Relaxed surfaces of LaAc2V2N6 (I4/mmm)

Miller indices refer to the conventional cell with roughly a = 4.0 Å, c = 20.5 Å. A slab's termination, or an adsorbate's site, needn't be the most stable one. Unless it was free, the lattice is the bulk crystal's, which may come from another functional.

A (114) slab (10 Ac, 5 La, 30 N and 10 V atoms), relaxed in r2SCAN:
55
Lattice="5.5824 0 0 2.7912 11.6704 0 0 0 28.5458" pbc="T T F"
V 5.582 10.634 8.188
Ac 5.582 0.489 8.653
N 2.791 0.67 8.756
N 4.139 9.821 8.791
N 7.025 9.821 8.791
La 5.582 7.537 9.422
Ac 2.791 3.252 9.835
N 5.582 2.809 9.94
N 1.322 5.476 9.947
N 4.261 5.476 9.947
V 2.791 9.398 10.349
V 5.582 4.549 10.616
N 2.791 11.062 11.088
N 4.176 8.523 11.215
N 6.989 8.523 11.215
Ac 5.582 10.879 11.182
La 2.791 6.298 11.78
N 1.418 4.067 12.322
N 4.164 4.067 12.322
N 2.791 1.557 12.418
Ac 5.582 1.81 12.419
V 5.582 8.062 12.909
V 2.791 3.25 13.136
Ac 2.791 9.499 13.59
N 5.582 9.751 13.627
N 4.212 7.242 13.745
N 6.953 7.242 13.745
La 5.582 4.995 14.273
N 1.37 2.747 14.801
N 4.212 2.747 14.801
N 5.582 0.238 14.919
Ac 2.791 0.491 14.956
V 2.791 6.74 15.41
V 5.582 1.927 15.637
Ac 5.582 8.18 16.127
N 2.791 8.432 16.128
N 1.418 5.922 16.224
N 4.164 5.922 16.224
La 2.791 3.691 16.765
N 1.407 1.467 17.331
N 4.176 1.467 17.331
Ac 2.791 10.781 17.363
N 5.582 10.598 17.457
V 5.582 5.441 17.93
V 2.791 0.592 18.197
N 1.322 4.513 18.599
N 4.26 4.513 18.599
N 5.582 7.18 18.606
Ac 2.791 6.737 18.711
La 5.582 2.453 19.123
N 1.443 0.168 19.754
N 4.139 0.168 19.754
N 2.791 9.319 19.79
Ac 5.582 9.501 19.893
V 2.791 11.026 20.358

A (101) slab (6 Ac, 3 La, 18 N and 6 V atoms), relaxed in r2SCAN:
33
Lattice="3.9474 0 0 -1.9737 10.437 0 0 0 26.7732" pbc="T T F"
N 0 2.08 7.862
V 1.974 2.48 8.153
N 1.974 4.164 8.593
Ac 1.974 6.929 8.861
N 0 8.58 9.13
La 0 0.105 9.508
N 1.974 1.662 9.79
Ac 0 3.644 10.237
N 0 6.254 10.715
V 0 8.063 11.01
N 1.974 8.35 11.079
N 0 1.288 11.735
V 1.974 1.619 11.891
N 1.974 3.394 12.202
Ac 1.974 6.145 12.685
N 0 7.989 13.073
La 1.974 9.691 13.387
N 1.974 0.955 13.7
Ac 0 2.799 14.088
N 0 5.55 14.571
V 0 7.325 14.882
N 1.974 7.656 15.038
N 0 0.595 15.694
V 1.974 0.881 15.763
N 1.974 2.691 16.058
Ac 1.974 5.3 16.536
N 0 7.282 16.983
La 1.974 8.839 17.265
N 1.974 0.364 17.644
Ac 0 2.015 17.912
N 0 4.78 18.18
V 0 6.464 18.62
N 1.974 6.864 18.911

A (211) slab (12 Ac, 6 La, 36 N and 12 V atoms), relaxed in r2SCAN with the first 26 atoms held:
66
Lattice="8.8266 0 0 2.648 10.2866 0 0 0 26.2042" pbc="T T F"
Ac 1.765 3.903 11.108
N 6.179 2.029 11.269
La 1.765 0.303 11.418
N 8.827 8.864 11.566
Ac 4.413 6.99 11.728
N 4.413 4.219 11.966
N 8.827 2.105 12.148
V 4.413 2.421 12.121
N 2.648 8.939 12.446
V 7.061 8.623 12.473
N 7.061 6.825 12.628
Ac 7.061 4.054 12.866
N 2.648 2.18 13.028
La 7.061 0.454 13.176
N 5.296 9.015 13.325
Ac 9.709 7.141 13.486
N 9.709 4.371 13.725
N 5.296 2.256 13.907
V 0.883 2.573 13.88
V 3.531 8.774 14.232
N 7.944 9.091 14.204
N 3.531 6.976 14.387
Ac 3.531 4.206 14.625
N 7.944 2.332 14.787
La 3.531 0.606 14.935
N 10.592 9.167 15.084
La 8.665 0.16 8.095
N 2.837 0.064 8.23
N 2.993 3.587 8.343
Ac 2.835 6.552 8.39
N 5.313 6.816 8.731
N 7.059 1.698 8.772
V 2.584 1.894 8.851
N 9.78 8.696 8.948
V 5.217 8.688 9.087
Ac 5.345 3.724 9.257
N 0.902 1.873 9.516
La 5.39 0.158 9.716
N 3.526 8.744 9.671
Ac 7.874 6.795 9.946
N 7.859 4.153 10.306
N 3.608 1.887 10.363
V 7.907 2.338 10.354
N 6.217 8.763 10.594
N 1.798 6.605 10.75
V 10.488 8.473 10.718
Ac 6.259 7.253 15.29
N 6.103 4.608 15.497
N 1.736 2.433 15.714
V 6.294 2.783 15.7
N 4.332 9.288 15.983
N 8.954 6.992 16.084
V 8.906 8.804 16.23
Ac 8.961 4.391 16.455
N 4.481 2.476 16.6
La 8.759 0.709 16.756
N 7.069 9.255 16.801
Ac 2.715 7.367 17.075
V 2.783 2.47 17.223
N 7.095 2.901 17.355
V 5.451 9.287 17.496
N 9.921 9.184 17.573
N 2.67 4.277 17.659
N 2.304 0.855 17.966
N 5.064 7.595 17.957
Ac 5.229 4.4 18.068

A (103) slab (8 Ac, 4 La, 24 N and 8 V atoms), relaxed in r2SCAN:
44
Lattice="3.9474 0 0 -1.9737 11.8361 0 0 0 29.2746" pbc="T T F"
Ac 0 3.372 7.921
N 0 0.806 8.156
V 1.974 0.795 8.661
N 0 8.429 8.766
N 1.974 2.556 9.302
N 0 5.403 9.344
La 1.974 9.669 9.342
V 0 7.149 9.901
N 0 11.595 10.029
N 1.974 7.382 10.418
Ac 1.974 4.814 10.964
Ac 0 1.179 11.251
N 1.974 10.423 11.805
N 0 6.329 12.234
V 0 10.601 12.247
N 0 3.486 12.733
La 1.974 7.87 12.875
N 1.974 0.44 13.003
V 0 5.151 13.529
N 0 9.492 13.602
N 1.974 5.316 13.893
Ac 1.974 2.752 14.471
Ac 1.974 11.047 14.804
N 1.974 8.483 15.382
N 0 4.307 15.673
V 0 8.648 15.746
N 0 1.523 16.272
La 1.974 5.929 16.399
N 0 10.313 16.541
V 0 3.198 17.028
N 0 7.47 17.04
N 1.974 3.376 17.47
Ac 1.974 0.784 18.023
Ac 1.974 8.985 18.311
N 1.974 6.417 18.857
N 0 2.204 19.246
V 0 6.65 19.373
La 1.974 4.13 19.932
N 0 8.396 19.931
N 1.974 11.243 19.972
N 0 5.37 20.509
V 0 1.168 20.614
N 1.974 1.157 21.119
Ac 0 10.427 21.354

A (110) slab (8 Ac, 4 La, 24 N and 8 V atoms), relaxed in r2SCAN:
44
Lattice="5.5824 0 0 -2.7912 10.2487 0 0 0 26.9648" pbc="T T F"
N 1.45 1.763 8.096
N 1.341 8.486 8.096
La 0 0 8.946
Ac -0.087 3.687 9.205
Ac 2.878 6.562 9.205
V 2.48 2.195 9.408
V 0.311 8.054 9.408
N 2.69 4.02 9.484
N 0.101 6.229 9.484
N 4.072 1.543 10
N -1.28 8.706 10
N 1.338 1.772 10.829
N 1.453 8.477 10.829
La 2.791 0 11.912
Ac 2.822 3.748 12.068
N -0.061 3.852 12.07
N 2.852 6.397 12.07
Ac -0.031 6.501 12.068
V 0.117 2.031 12.226
V 2.674 8.218 12.226
N 4.079 1.739 13.347
N -1.288 8.509 13.347
N 1.288 1.739 13.618
N 1.503 8.509 13.618
V 2.908 2.031 14.739
V -0.117 8.218 14.739
Ac 0.031 3.748 14.896
N 2.73 3.852 14.895
N 0.061 6.397 14.895
Ac 2.76 6.501 14.896
La 0 0 15.053
N 4.129 1.772 16.136
N -1.338 8.477 16.136
N 1.28 1.543 16.964
N 1.511 8.706 16.964
N -0.101 4.02 17.481
N 2.892 6.229 17.481
V -0.311 2.195 17.557
V 3.103 8.054 17.557
Ac 2.704 3.687 17.76
Ac 0.087 6.562 17.76
La 2.791 0 18.019
N 4.242 1.763 18.869
N -1.45 8.486 18.869

A (314) slab (18 Ac, 9 La, 54 N and 18 V atoms), relaxed in r2SCAN with the first 35 atoms held:
99
Lattice="10.622 0 0 1.4669 12.3962 0 0 0 26.4728" pbc="T T F"
V 1.245 3.624 11.296
V 7.177 0.408 11.538
N 2.986 3.418 11.723
Ac 3.486 9.643 11.666
N 0.571 1.818 11.827
N 1.305 8.016 11.827
La 9.889 6.372 12.024
N 7.85 4.727 12.22
N 8.584 10.925 12.22
N 6.169 9.326 12.324
Ac 5.669 3.1 12.381
V 1.978 12.336 12.509
V 7.911 9.12 12.751
Ac 2.753 5.959 12.879
N 3.719 12.13 12.936
N 0.571 4.332 13.04
N 1.305 10.53 13.04
La 9.155 2.688 13.236
N 7.117 1.043 13.433
N 7.85 7.241 13.433
N 5.436 5.642 13.537
Ac 6.402 11.812 13.594
V 1.245 8.652 13.722
V 7.177 5.436 13.964
Ac 2.019 2.275 14.092
N 2.986 8.445 14.149
N 10.46 0.648 14.253
N 11.193 6.846 14.253
La 9.889 11.4 14.449
N 7.117 3.557 14.646
N 7.85 9.755 14.646
N 4.702 1.957 14.75
Ac 5.669 8.128 14.807
V 11.133 4.967 14.934
V 6.444 1.751 15.177
N 11.71 11.614 7.968
Ac 4.185 8.34 8.14
V 10.008 11.004 8.249
N 2.229 6.565 8.303
La 10.677 4.97 8.531
N 9.31 9.307 8.516
N 4.251 2.188 8.645
Ac 6.539 1.902 8.653
N 8.786 3.432 8.858
N 6.658 8.141 8.974
N 4.199 10.734 8.992
V 2.329 10.823 9.054
Ac 3.63 4.402 9.178
V 8.396 7.888 9.28
N 2.027 9.08 9.38
N 1.198 3.079 9.474
N 9.262 11.972 9.524
La 9.937 1.382 9.652
N 8.708 6.031 9.659
Ac 7.037 10.553 9.841
N 6.216 4.302 9.898
V 2.022 7.176 9.967
Ac 2.884 0.961 10.16
V 7.965 4.33 10.164
N 3.776 7.101 10.511
N 1.206 5.525 10.611
N 2.035 11.687 10.615
La 10.583 9.905 10.946
N 7.952 1.97 11.013
N 8.528 8.421 11.001
N 5.448 0.561 11.103
Ac 6.272 6.763 11.194
Ac 2.883 11.008 15.279
N 2.24 4.814 15.37
N 10.358 3.405 15.46
La 9.194 7.866 15.527
N 11.249 9.35 15.471
N 7.12 6.084 15.858
N 7.949 12.246 15.862
N 5.379 10.67 15.962
V 10.345 1.045 16.309
Ac 4.804 4.415 16.313
V 7.133 10.595 16.506
N 1.472 1.074 16.575
Ac 2.118 7.218 16.632
La 8.373 3.993 16.821
N 11.069 11.74 16.814
N 10.515 5.799 16.949
N 6.49 2.296 16.999
N 7.128 8.691 17.093
V 11.381 9.883 17.193
Ac 4.058 0.973 17.295
V 6.826 6.949 17.419
N 4.956 7.037 17.481
N 2.497 9.63 17.498
N 9.524 1.943 17.615
N 3.437 3.187 17.828
Ac 1.149 3.473 17.82
La 7.633 0.405 17.942
N 10.467 8.465 17.957
V 9.769 6.767 18.223
N 6.926 11.206 18.17
Ac 4.97 9.431 18.332
N 8.067 6.158 18.505
